Relaxed structures from a DFT study of these cases, among others:
- the reaction La(OCH3)2* + F* + CH3OH(g) → La(OCH3)3* + HF(g) at a top La atom (originally bonded to 9 F) on LaF3(0001)
- the reaction La(OCH3)3* → La vacancy + La(OCH3)3(g) at a top La atom (originally bonded to 9 F) on LaF3(0001)
- the reaction La* + 3 F* → La vacancy + LaF3(g) at a top La atom (originally bonded to 9 F) on LaF3(0001)
- the reaction La* + 3 F* + 3 CH3OH(g) → La vacancy + La(OCH3)3(g) + 3 HF(g) at a top La atom (originally bonded to 9 F) on LaF3(0001)
- the etch reaction LaF3(s) + 3 CH3OH(g) → La(OCH3)3(g) + 3 HF(g) of bulk LaF3 (P-3c1)
- the reaction La(OCH3)2* + F* + Si(CH3)3(OCH3)(g) → La(OCH3)3* + SiF(CH3)3(g) at a top La atom (originally bonded to 9 F) on LaF3(0001)
- the reaction La* + 3 F* + 3 Si(CH3)3(OCH3)(g) → La vacancy + La(OCH3)3(g) + 3 SiF(CH3)3(g) at a top La atom (originally bonded to 9 F) on LaF3(0001)
- a top La atom (originally bonded to 9 F) carrying 2 OCH3 (the surface has 2 F fewer) on LaF3(0001)

They can include metastable forms and reference structures, such as a clean host or a free molecule. Learned potentials proposed many of the starting structures, and made any amorphous part.

A slab (C3F78H9La27O3), relaxed in r2SCAN+rVV10 with the first 24 atoms held:
120
Lattice="12.3864 0 0 6.1932 10.727 0 0 0 30" pbc="T T F"
F 9.851 0.834 6.003
F 6.738 0.966 6.004
F 1.99 1.778 6.003
F 3.66 4.408 6.004
F 12.938 4.535 6
F 8.18 5.353 6.004
F 9.845 7.982 6
F 6.738 8.114 6.003
F 14.376 8.937 6
F 10.323 3.577 6.57
F 16.513 7.152 6.57
F 10.322 10.725 6.57
F 0 0 7.025
F 6.193 3.575 7.03
F 12.386 7.151 7.018
La 8.314 2.275 7.205
La 4.007 2.389 7.205
La 12.455 2.486 7.204
La 14.505 5.848 7.205
La 10.198 5.968 7.205
La 6.259 6.062 7.205
La 8.312 9.424 7.204
La 16.392 9.543 7.204
La 12.455 9.638 7.205
F 8.267 -0.001 8.001
F 2.059 3.568 8.001
F 8.254 7.16 8.002
F 2.275 0.892 8.416
F 5.842 1.179 8.406
F 10.478 1.527 8.42
F 8.448 4.469 8.404
F 12.024 4.732 8.425
F 4.291 5.077 8.403
F 14.659 8.047 8.425
F 5.826 8.312 8.416
F 10.474 8.671 8.426
F 8.156 2.119 9.609
F 12.662 2.362 9.626
F 3.946 2.604 9.606
F 14.355 5.656 9.592
F 6.473 6.003 9.601
F 10.114 6.189 9.595
F 8.096 9.315 9.618
F 12.693 9.602 9.594
F 16.399 9.786 9.621
F 10.318 3.602 10.432
F 16.493 7.134 10.419
F 10.348 10.717 10.423
F 12.389 7.152 10.618
F 6.191 3.576 10.686
La 2.118 1.194 10.847
La 6.213 1.158 10.822
La 12.405 4.734 10.847
La 4.085 4.766 10.818
La 8.276 4.803 10.819
La 6.168 8.296 10.842
La 10.288 8.342 10.846
La 14.471 8.376 10.844
La 10.29 1.236 10.853
F -0.001 0 10.966
F 14.433 3.548 11.285
F 8.245 7.184 11.259
F 14.479 10.724 11.277
F 10.539 5.828 12.05
F 14.468 6.205 12.039
F 12.16 9.428 12.046
F 4.294 2.167 12.072
F 12.067 2.445 12.1
F 8.361 2.641 12.08
F 5.922 5.925 12.061
F 16.611 9.228 12.086
F 8.478 9.77 12.084
F 6.667 0.965 13.184
F 3.712 4.48 13.183
F 8.225 5.33 13.161
F 10.163 0.881 13.305
F 1.876 1.456 13.302
F 12.639 4.767 13.327
F 10.205 8.121 13.344
F 6.523 8.364 13.301
F 14.315 8.556 13.332
F 4.191 0.097 13.698
F 10.205 3.584 13.711
F 4.176 7.048 13.678
F 6.211 3.58 13.995
La 10.262 5.854 14.449
La 14.564 5.951 14.438
La 12.328 9.642 14.445
La 8.26 2.284 14.498
La 4.051 2.431 14.489
La 12.213 2.466 14.492
La 6.26 6.002 14.468
La 16.522 9.317 14.481
La 8.427 9.641 14.476
F 12.377 7.149 14.766
F 18.555 10.706 14.821
F 14.298 3.609 15.136
F 8.339 7.245 15.139
F 14.519 10.579 15.142
O 5.988 1.287 15.626
F 8.291 4.48 15.552
O 4.327 4.928 15.617
F 10.295 1.835 15.742
F 11.655 4.48 15.747
F 5.632 7.962 15.741
O 2.584 0.918 15.79
F 15.071 7.827 15.756
F 10.446 9.153 15.777
C 6.076 1.136 17.025
C 4.278 5.084 17.019
C 2.464 0.905 17.191
H 5.908 0.094 17.341
H 3.367 5.608 17.346
H 7.065 1.433 17.409
H 5.121 5.681 17.4
H 1.439 0.655 17.505
H 4.302 4.116 17.539
H 5.33 1.743 17.558
H 2.689 1.892 17.624
H 3.144 0.177 17.653

A slab (C3F78H9La27O3), relaxed in r2SCAN+rVV10 with the first 24 atoms held:
120
Lattice="12.3864 0 0 6.1932 10.727 0 0 0 30" pbc="T T F"
F 9.851 0.834 6.003
F 6.738 0.966 6.004
F 1.99 1.778 6.003
F 3.66 4.408 6.004
F 12.938 4.535 6
F 8.18 5.353 6.004
F 9.845 7.982 6
F 6.738 8.114 6.003
F 14.376 8.937 6
F 10.323 3.577 6.57
F 16.513 7.152 6.57
F 10.322 10.725 6.57
F 0 0 7.025
F 6.193 3.575 7.03
F 12.386 7.151 7.018
La 8.314 2.275 7.205
La 4.007 2.389 7.205
La 12.455 2.486 7.204
La 14.505 5.848 7.205
La 10.198 5.968 7.205
La 6.259 6.062 7.205
La 8.312 9.424 7.204
La 16.392 9.543 7.204
La 12.455 9.638 7.205
F 8.265 0 8
F 2.06 3.569 7.996
F 8.255 7.159 8.001
F 2.274 0.889 8.42
F 5.838 1.181 8.409
F 10.481 1.525 8.421
F 8.446 4.466 8.403
F 12.025 4.738 8.423
F 4.294 5.078 8.411
F 14.655 8.043 8.426
F 5.826 8.316 8.417
F 10.478 8.67 8.424
F 8.158 2.115 9.608
F 12.672 2.378 9.619
F 3.937 2.604 9.609
F 14.362 5.649 9.598
F 6.476 6.009 9.6
F 10.109 6.184 9.597
F 8.11 9.304 9.618
F 12.693 9.61 9.598
F 16.381 9.78 9.62
F 10.317 3.599 10.437
F 16.493 7.134 10.431
F 10.346 10.719 10.44
F 12.391 7.15 10.593
F 6.188 3.576 10.67
La 2.114 1.199 10.85
La 6.214 1.16 10.823
La 10.283 1.229 10.85
La 12.406 4.734 10.843
La 4.083 4.766 10.827
La 8.274 4.801 10.816
La 6.174 8.296 10.843
La 10.287 8.341 10.841
La 14.468 8.374 10.848
F 12.383 0.001 10.918
F 2.049 3.55 11.296
F 8.246 7.18 11.258
F 14.474 10.723 11.285
F 4.303 2.179 12.073
F 12.068 2.425 12.081
F 8.346 2.64 12.078
F 10.561 5.83 12.055
F 5.913 5.914 12.058
F 14.462 6.21 12.053
F 16.63 9.243 12.087
F 12.165 9.403 12.052
F 8.448 9.783 12.088
F 6.665 0.962 13.191
F 3.698 4.47 13.221
F 8.221 5.336 13.154
F 10.152 0.89 13.309
F 1.887 1.483 13.317
F 12.671 4.724 13.324
F 10.157 8.114 13.319
F 6.537 8.352 13.297
F 14.337 8.586 13.335
F 4.194 0.075 13.678
F 10.192 3.6 13.695
F 4.169 7.049 13.685
F 6.207 3.568 13.994
La 10.243 5.874 14.448
La 12.344 9.642 14.446
La 8.261 2.289 14.497
La 4.055 2.405 14.483
La 12.194 2.484 14.469
La 14.563 5.934 14.46
La 6.255 6.002 14.466
La 16.521 9.321 14.482
La 8.434 9.628 14.479
F 12.382 7.143 14.716
F 0.006 -0.001 14.801
F 8.33 7.248 15.155
F 14.524 10.588 15.159
O 14.294 3.559 15.29
F 8.283 4.483 15.547
O 5.959 1.268 15.631
F 10.288 1.859 15.744
F 11.621 4.517 15.748
O 4.388 4.965 15.668
F 5.636 7.998 15.729
F 10.462 9.089 15.739
F 2.705 0.831 15.767
F 15.064 7.82 15.767
C 14.253 3.561 16.7
C 5.884 1.075 17.027
C 4.738 5.214 17.01
H 13.372 3.029 17.089
H 2.747 3.074 17.139
H 14.197 4.581 17.113
H 5.767 5.617 17.113
H 6.091 0.03 17.312
H 4.881 1.298 17.42
H 4.085 5.963 17.475
H 6.606 1.703 17.567
H 4.717 4.301 17.619

A slab (C3F78H9La27O3), relaxed in r2SCAN+rVV10 with the first 24 atoms held:
120
Lattice="12.3864 0 0 6.1932 10.727 0 0 0 30" pbc="T T F"
F 9.851 0.834 6.003
F 6.738 0.966 6.004
F 1.99 1.778 6.003
F 3.66 4.408 6.004
F 12.938 4.535 6
F 8.18 5.353 6.004
F 9.845 7.982 6
F 6.738 8.114 6.003
F 14.376 8.937 6
F 10.323 3.577 6.57
F 16.513 7.152 6.57
F 10.322 10.725 6.57
F 0 0 7.025
F 6.193 3.575 7.03
F 12.386 7.151 7.018
La 8.314 2.275 7.205
La 4.007 2.389 7.205
La 12.455 2.486 7.204
La 14.505 5.848 7.205
La 10.198 5.968 7.205
La 6.259 6.062 7.205
La 8.312 9.424 7.204
La 16.392 9.543 7.204
La 12.455 9.638 7.205
F 8.266 -0.001 8
F 14.445 3.568 7.999
F 8.255 7.159 8.001
F 2.273 0.891 8.416
F 5.841 1.18 8.407
F 10.48 1.527 8.42
F 8.447 4.468 8.404
F 12.024 4.734 8.425
F 4.292 5.077 8.405
F 14.658 8.046 8.425
F 5.826 8.313 8.415
F 10.475 8.671 8.427
F 8.159 2.117 9.608
F 12.664 2.368 9.626
F 3.94 2.603 9.607
F 14.357 5.654 9.593
F 6.475 6.007 9.6
F 10.111 6.187 9.597
F 8.1 9.311 9.618
F 12.694 9.605 9.594
F 16.393 9.784 9.62
F 10.317 3.601 10.438
F 16.493 7.134 10.423
F 10.347 10.717 10.429
F 12.389 7.152 10.611
F 6.191 3.576 10.672
La 2.117 1.196 10.847
La 6.214 1.16 10.824
La 12.404 4.734 10.847
La 4.084 4.764 10.82
La 8.273 4.803 10.819
La 6.17 8.296 10.843
La 10.287 8.341 10.847
La 14.47 8.375 10.843
La 10.288 1.234 10.853
F -0.001 0 10.95
F 14.433 3.549 11.29
F 8.245 7.183 11.262
F 14.477 10.723 11.278
F 14.464 6.205 12.04
F 12.16 9.424 12.047
F 4.3 2.177 12.073
F 12.07 2.436 12.1
F 8.351 2.641 12.079
F 10.543 5.833 12.052
F 5.923 5.919 12.06
F 16.616 9.233 12.084
F 8.47 9.772 12.085
F 6.663 0.964 13.186
F 3.714 4.484 13.191
F 8.225 5.326 13.162
F 10.149 0.88 13.301
F 1.882 1.462 13.301
F 12.641 4.762 13.325
F 10.2 8.123 13.348
F 6.527 8.356 13.298
F 14.316 8.561 13.331
F 4.189 0.099 13.697
F 10.207 3.581 13.709
F 4.172 7.052 13.676
F 6.212 3.58 14
La 14.56 5.954 14.439
La 12.325 9.641 14.445
La 8.26 2.284 14.497
La 4.05 2.43 14.49
La 12.218 2.465 14.492
La 10.258 5.851 14.451
La 6.256 6.004 14.468
La 16.517 9.321 14.479
La 8.424 9.641 14.476
F 12.373 7.15 14.763
F 18.551 10.704 14.797
F 14.301 3.613 15.136
F 8.338 7.246 15.143
F 14.513 10.581 15.144
O 5.984 1.288 15.633
F 8.299 4.48 15.553
O 4.329 4.946 15.623
F 10.3 1.829 15.738
F 11.657 4.481 15.746
F 5.627 7.967 15.739
O 2.562 0.924 15.783
F 15.064 7.829 15.76
F 10.444 9.168 15.783
C 6.095 1.159 17.036
C 4.404 5.132 17.021
C 2.535 0.969 17.188
H 5.664 0.212 17.394
H 7.146 1.183 17.364
H 5.433 5.348 17.358
H 3.788 5.978 17.352
H 3.114 0.149 17.635
H 1.508 0.91 17.575
H 2.958 1.912 17.572
H 5.575 1.969 17.569
H 4.076 4.237 17.569

A slab (C3F78H9La27O3), relaxed in r2SCAN+rVV10 with the first 24 atoms held:
120
Lattice="12.3864 0 0 6.1932 10.727 0 0 0 30" pbc="T T F"
F 9.851 0.834 6.003
F 6.738 0.966 6.004
F 1.99 1.778 6.003
F 3.66 4.408 6.004
F 12.938 4.535 6
F 8.18 5.353 6.004
F 9.845 7.982 6
F 6.738 8.114 6.003
F 14.376 8.937 6
F 10.323 3.577 6.57
F 16.513 7.152 6.57
F 10.322 10.725 6.57
F 0 0 7.025
F 6.193 3.575 7.03
F 12.386 7.151 7.018
La 8.314 2.275 7.205
La 4.007 2.389 7.205
La 12.455 2.486 7.204
La 14.505 5.848 7.205
La 10.198 5.968 7.205
La 6.259 6.062 7.205
La 8.312 9.424 7.204
La 16.392 9.543 7.204
La 12.455 9.638 7.205
F 8.266 0 8.001
F 2.059 3.568 8.001
F 8.254 7.159 8.002
F 2.274 0.891 8.416
F 5.841 1.178 8.408
F 10.478 1.526 8.42
F 8.447 4.468 8.405
F 12.025 4.735 8.423
F 4.292 5.079 8.404
F 14.658 8.046 8.424
F 5.826 8.313 8.418
F 10.476 8.67 8.426
F 8.155 2.117 9.611
F 12.664 2.367 9.623
F 3.947 2.605 9.606
F 14.356 5.657 9.592
F 6.474 6.002 9.602
F 10.113 6.188 9.597
F 8.101 9.31 9.619
F 12.695 9.603 9.596
F 16.39 9.784 9.621
F 10.317 3.6 10.43
F 16.495 7.136 10.422
F 10.346 10.716 10.424
F 12.389 7.153 10.62
F 6.191 3.574 10.692
La 2.117 1.195 10.848
La 6.212 1.156 10.825
La 12.405 4.733 10.843
La 4.086 4.768 10.817
La 8.276 4.801 10.821
La 6.172 8.297 10.845
La 10.286 8.342 10.845
La 14.471 8.375 10.844
F 12.384 0 10.949
La 10.287 1.233 10.851
F 14.435 3.55 11.283
F 8.245 7.182 11.263
F 14.477 10.724 11.285
F 14.469 6.204 12.04
F 12.155 9.43 12.049
F 4.295 2.161 12.072
F 12.064 2.441 12.092
F 8.36 2.639 12.084
F 10.544 5.822 12.054
F 5.921 5.925 12.061
F 16.617 9.234 12.086
F 8.468 9.771 12.088
F 6.661 0.969 13.195
F 3.719 4.479 13.187
F 8.223 5.327 13.164
F 10.172 0.884 13.308
F 1.872 1.467 13.295
F 12.652 4.748 13.322
F 10.191 8.114 13.337
F 6.52 8.363 13.308
F 14.32 8.565 13.327
F 4.184 0.088 13.707
F 10.204 3.587 13.711
F 4.173 7.048 13.678
F 6.214 3.584 14.016
La 14.564 5.942 14.438
La 12.334 9.637 14.447
La 8.265 2.285 14.5
La 4.056 2.424 14.489
La 12.21 2.47 14.482
La 10.258 5.858 14.452
La 6.255 6.004 14.469
La 16.524 9.317 14.48
La 8.432 9.634 14.485
F 12.381 7.142 14.743
F 18.568 10.709 14.832
F 8.33 7.242 15.145
F 14.526 10.582 15.14
F 14.303 3.592 15.152
O 5.971 1.272 15.62
F 8.301 4.478 15.558
O 4.318 4.94 15.632
F 10.3 1.841 15.744
F 11.662 4.487 15.741
F 5.62 7.959 15.748
O 2.627 0.896 15.805
F 15.065 7.827 15.752
F 10.461 9.108 15.769
C 5.807 1.271 17.021
C 4.265 5.089 17.04
C 2.205 1.007 17.141
H 1.2 0.577 17.285
H 4.007 6.117 17.325
H 5.445 0.302 17.392
H 5.068 2.024 17.353
H 6.744 1.506 17.544
H 2.149 2.059 17.457
H 3.514 4.416 17.482
H 5.228 4.846 17.513
H 2.885 0.489 17.831
